Relaxed structures from a DFT study of one Zn atom on free-standing monolayer 1H-WSe2 with two Se vacancies, one in each face and as close as they can be

They can include metastable forms and reference structures, such as a clean host or a free molecule. Learned potentials proposed many of the starting structures, and made any amorphous part.

A slab (Se52W27Zn), relaxed in r2SCAN+rVV10:
80
Lattice="14.8463 8.5715 0 -14.8463 8.5715 0 0 0 17" pbc="T T F"
Se 1.574 2.721 6.54
Se -1.615 2.781 6.509
Se 4.918 2.84 6.517
Se -4.938 2.852 6.504
Se -6.608 5.72 6.506
Se -3.296 5.701 6.504
Se -0.003 5.687 6.511
Se 3.281 5.672 6.512
Se 6.605 5.71 6.511
Se 9.94 5.739 6.517
Se -11.705 8.575 6.54
Se -8.294 8.578 6.513
Se -4.957 8.582 6.509
Se -1.652 8.571 6.505
Se 1.65 8.561 6.506
Se 4.954 8.561 6.509
Se 8.287 8.574 6.508
Se 11.684 8.593 6.527
Se -6.599 11.437 6.512
Se 0.001 11.441 6.504
Se 3.289 11.439 6.504
Se 6.596 11.428 6.505
Se -3.278 11.461 6.508
Se 4.923 14.298 6.511
Se -1.564 14.393 6.526
Se 1.601 14.354 6.508
W 1.37 0.793 8.212
W -1.424 0.923 8.179
W -6.597 3.81 8.168
W -3.286 3.788 8.168
W -0.02 3.773 8.185
W 3.26 3.76 8.179
W 6.588 3.804 8.175
W 1.643 6.65 8.173
W 4.941 6.648 8.171
W -8.267 6.67 8.173
W -4.949 6.666 8.168
W -1.65 6.658 8.17
W 8.27 6.67 8.172
W 11.608 6.702 8.181
W -9.961 9.515 8.179
W -6.619 9.527 8.171
W -3.296 9.541 8.168
W 0.001 9.525 8.167
W 3.298 9.525 8.167
W 6.615 9.519 8.168
W 9.949 9.53 8.168
W -4.935 12.398 8.172
W -1.619 12.422 8.167
W 1.637 12.404 8.168
W 4.94 12.386 8.17
W 3.256 15.24 8.185
W 0.085 15.446 8.177
Se 1.583 2.752 9.843
Se 4.925 2.844 9.837
Se -4.941 2.855 9.83
Se -6.604 5.718 9.831
Se -3.298 5.702 9.832
Se -0.006 5.7 9.84
Se 3.284 5.682 9.836
Se 6.604 5.714 9.833
Se 9.934 5.735 9.834
Se -11.673 8.567 9.842
Se -8.285 8.576 9.836
Se -4.954 8.58 9.828
Se -1.652 8.573 9.83
Se 1.65 8.566 9.831
Se 4.954 8.564 9.828
Se 8.285 8.577 9.831
Se 11.673 8.606 9.825
Se -6.597 11.435 9.833
Se 0.001 11.437 9.83
Se 3.288 11.436 9.832
Se 6.598 11.427 9.83
Se -3.276 11.458 9.831
Se 1.607 14.334 9.85
Se 4.933 14.289 9.84
Se -1.557 14.377 9.825
Se -1.63 2.797 9.85
Zn -0.032 17.123 10.496

A slab (Se52W27Zn), relaxed in r2SCAN+rVV10:
80
Lattice="14.8463 8.5715 0 -14.8463 8.5715 0 0 0 17" pbc="T T F"
Se -1.596 2.752 5.832
Se 1.594 2.752 5.832
Se -4.936 2.873 5.825
Se 4.934 2.873 5.825
Se -6.606 5.741 5.829
Se -3.288 5.704 5.827
Se -0.001 5.7 5.829
Se 3.285 5.704 5.827
Se 6.604 5.741 5.829
Se -9.932 5.757 5.829
Se 9.93 5.757 5.829
Se -11.688 8.613 5.832
Se -8.286 8.602 5.827
Se -4.95 8.595 5.831
Se -1.65 8.588 5.829
Se 1.647 8.588 5.829
Se 4.948 8.595 5.831
Se 8.283 8.602 5.827
Se 11.685 8.613 5.832
Se -6.594 11.457 5.829
Se -3.277 11.481 5.827
Se -0.001 11.468 5.825
Se 3.274 11.481 5.827
Se 6.591 11.457 5.829
Se -1.566 14.422 5.833
Se 1.563 14.422 5.833
W -1.403 0.833 7.481
W 1.4 0.833 7.481
W -6.596 3.831 7.489
W -3.274 3.784 7.487
W -0.001 3.77 7.489
W 3.271 3.784 7.488
W 6.594 3.831 7.489
W -11.603 6.722 7.489
W -8.271 6.697 7.489
W -4.942 6.678 7.489
W -1.646 6.669 7.489
W 1.643 6.669 7.489
W 4.94 6.678 7.489
W 8.268 6.697 7.489
W 11.601 6.722 7.489
W -9.955 9.55 7.487
W -6.614 9.547 7.489
W 6.612 9.547 7.489
W 9.953 9.55 7.488
W -3.294 9.561 7.489
W -0.001 9.552 7.489
W 3.291 9.561 7.489
W -4.934 12.42 7.489
W 4.931 12.42 7.489
W -1.621 12.453 7.487
W 1.619 12.453 7.487
W -0.001 15.549 7.482
Se -1.596 2.746 9.14
Se 1.594 2.746 9.14
Se -11.693 8.616 9.14
Se -4.95 8.595 9.148
Se 4.948 8.595 9.148
Se 11.69 8.616 9.14
Se -1.561 14.424 9.141
Se 1.559 14.424 9.141
Se -4.935 2.872 9.151
Se 4.933 2.872 9.151
Se -6.606 5.741 9.15
Se -3.288 5.702 9.15
Se -0.001 5.698 9.15
Se 3.285 5.702 9.15
Se 6.604 5.741 9.15
Se -9.933 5.758 9.15
Se 9.931 5.758 9.15
Se -8.287 8.602 9.15
Se -1.65 8.588 9.15
Se 1.647 8.588 9.15
Se 8.285 8.602 9.15
Se -6.594 11.457 9.15
Se -3.275 11.482 9.15
Se -0.001 11.47 9.151
Se 3.273 11.482 9.15
Se 6.591 11.457 9.15
Zn -0.002 0.021 11.175

A slab (Se52W27Zn), relaxed in r2SCAN+rVV10:
80
Lattice="14.8463 8.5715 0 -14.8463 8.5715 0 0 0 17" pbc="T T F"
Se 1.69 3.189 6.724
Se 3.31 6.012 6.73
Se -8.172 8.459 6.737
Se -6.57 5.646 6.823
Se -3.263 5.622 6.827
Se 6.547 5.712 6.836
Se -11.603 8.52 6.787
Se -4.952 8.51 6.834
Se 11.611 8.473 6.791
Se -1.684 8.569 6.821
Se 8.27 8.555 6.826
Se 1.608 8.685 6.822
Se 4.965 8.676 6.837
Se -6.689 11.385 6.833
Se -3.379 11.384 6.818
Se -0.074 11.44 6.828
Se 6.618 11.439 6.821
Se 9.967 11.366 6.828
Se 3.257 11.482 6.825
Se -5.025 14.229 6.823
Se -1.759 14.224 6.762
Se 1.482 14.305 6.806
Se 4.914 14.268 6.817
Se -1.508 2.619 6.861
Se 4.791 2.806 6.917
Se -0.004 5.782 6.851
Zn -13.863 8.685 8.063
W 2.816 1.827 8.483
W -3.207 3.692 8.481
W 0.033 3.833 8.487
W 6.522 3.796 8.496
W 3.223 4.31 8.5
W -8.231 6.62 8.483
W -4.925 6.59 8.489
W 8.207 6.648 8.493
W -1.673 6.671 8.492
W 1.662 6.813 8.499
W 4.943 6.777 8.502
W 13.305 9.127 8.461
W -9.732 9.256 8.486
W -6.631 9.456 8.489
W -3.332 9.495 8.494
W 9.957 9.46 8.485
W -0.06 9.557 8.497
W 3.275 9.601 8.498
W 6.638 9.559 8.495
W -5.026 12.322 8.491
W 8.292 12.33 8.488
W -1.752 12.353 8.491
W 1.57 12.408 8.484
W 4.942 12.387 8.486
W -3.352 15.163 8.48
W -0.279 15.196 8.47
W 3.193 15.16 8.467
Se -1.506 2.59 10.088
Se 4.794 2.798 10.072
Se -3.264 5.614 10.149
Se -0.009 5.773 10.134
Se -11.609 8.521 10.137
Se -4.956 8.507 10.148
Se 9.972 11.365 10.142
Se 1.478 14.348 10.13
Se 4.9 14.281 10.138
Se 1.669 3.146 10.245
Se -6.574 5.647 10.151
Se 6.554 5.71 10.158
Se -8.179 8.459 10.234
Se 11.633 8.471 10.168
Se -1.687 8.566 10.169
Se 8.28 8.558 10.157
Se 1.607 8.688 10.176
Se 4.968 8.681 10.161
Se -6.686 11.381 10.152
Se -3.377 11.388 10.168
Se 6.617 11.447 10.159
Se -0.07 11.452 10.156
Se 3.256 11.496 10.156
Se -5.015 14.234 10.152
Se -1.753 14.248 10.209
Se 3.305 6.006 10.276
